Relaxed point defects in TiMn2Sb3Co4 (I-4m2)

Each is one defect in a periodic cell, named by the atoms that it adds and removes. Nearby atoms may have rearranged, and its site needn't be the most stable one. Unless it was free, the lattice is the bulk crystal's, which may come from another functional.

One Co vacancy (Co19Mn10Sb15Ti5, net moment 42.7 μB), relaxed in r2SCAN:
49
Lattice="4.1586 8.3172 0 8.3172 -4.1586 0 -2.0793 -2.0793 -8.8462" pbc="T T T"
Ti 6.24 -2.089 -8.816
Sb 8.317 -0.008 -8.829
Co 6.24 -4.153 -7.455
Co 2.089 0.005 -7.421
Co 6.235 -0.04 -7.383
Co 2.084 4.181 -7.388
Co 6.222 4.163 -7.417
Sb 2.077 -2.077 -5.976
Sb 2.084 2.085 -5.968
Sb 6.233 2.072 -5.98
Mn 4.193 -4.161 -5.896
Sb 6.238 -2.155 -5.898
Mn -0.037 0.002 -5.892
Mn 4.158 -0.003 -5.929
Mn 8.318 -0.003 -5.927
Sb 10.397 2.15 -5.912
Mn 4.158 4.161 -5.932
Co 4.122 -2.045 -4.423
Co 8.354 -2.045 -4.417
Co 2.068 0.003 -4.424
Co 6.236 -0.007 -4.419
Co 8.281 2.041 -4.426
Co 4.161 2.08 -4.426
Co 2.083 4.168 -4.419
Co 6.246 4.153 -4.43
Co 4.192 6.203 -4.422
Mn 6.235 -2.116 -2.949
Sb -0.074 -0.001 -2.931
Sb 4.151 0.005 -2.88
Sb 8.319 0.001 -2.86
Mn 2.079 2.081 -2.917
Mn 6.24 2.079 -2.918
Mn 10.397 2.114 -2.949
Sb 4.169 4.154 -2.878
Sb 8.389 4.156 -2.944
Mn 6.237 6.236 -2.916
Co 2.053 -0.002 -1.461
Co 6.27 4.157 -1.453
Co 6.227 0.012 -1.434
Co 2.094 4.154 -1.43
Co 10.386 4.153 -1.386
Ti 8.305 -4.152 0.001
Sb 6.23 -2.072 0
Ti 4.157 0.002 -0.007
Sb 2.083 2.071 -0.008
Sb 6.251 2.083 0.001
Ti 4.162 4.158 0
Ti 8.324 4.16 -0.023
Sb 6.229 6.242 -0.009
